Relaxed structures: HfSeS on MoTeS

In the stack, the two sheets are strained by up to about 3% to share a cell.

The stack (Hf7Mo9S16Se7Te9), relaxed in r2SCAN+rVV10:
48
Lattice="9.9119 0 0 -4.9559 8.5839 0 0 0 23.6509" pbc="T T F"
Te 0 1.907 6.98
Te 3.304 1.908 6.98
Te 6.608 1.907 6.98
Te -1.652 4.769 6.979
Te 1.652 4.769 6.979
Te 4.956 4.769 6.98
Te -3.304 7.63 6.981
Te 0 7.63 6.979
Te 3.304 7.63 6.98
Mo 0 -0.001 8.894
Mo 3.302 0.001 8.893
Mo 6.607 0 8.892
Mo -1.651 2.859 8.891
Mo 1.654 2.862 8.89
Mo 4.957 2.862 8.893
Mo -3.304 5.722 8.892
Mo -0.001 5.723 8.889
Mo 3.305 5.724 8.892
S 0.005 1.908 10.375
S 3.306 1.91 10.38
S 6.609 1.906 10.381
S -1.651 4.764 10.369
S 1.652 4.773 10.366
S 4.956 4.769 10.381
S -3.304 7.628 10.382
S -0.005 7.629 10.373
S 3.301 7.633 10.38
S 2.433 0.577 13.681
S 8.802 1.805 13.683
S 5.264 3.031 13.682
S 1.726 4.254 13.692
S -1.815 5.488 13.689
S 4.559 6.71 13.68
S 1.023 7.937 13.684
Hf 0.31 0.17 15.04
Hf 6.682 1.395 15.04
Hf 3.143 2.623 15.041
Hf -0.398 3.848 15.043
Hf 5.974 5.075 15.04
Hf 2.434 6.303 15.042
Hf -1.107 7.528 15.041
Se 4.557 0.988 16.629
Se 1.017 2.213 16.629
Se 7.39 3.44 16.628
Se 3.851 4.667 16.628
Se 0.311 5.893 16.628
Se -3.231 7.119 16.629
Se 3.142 8.345 16.629
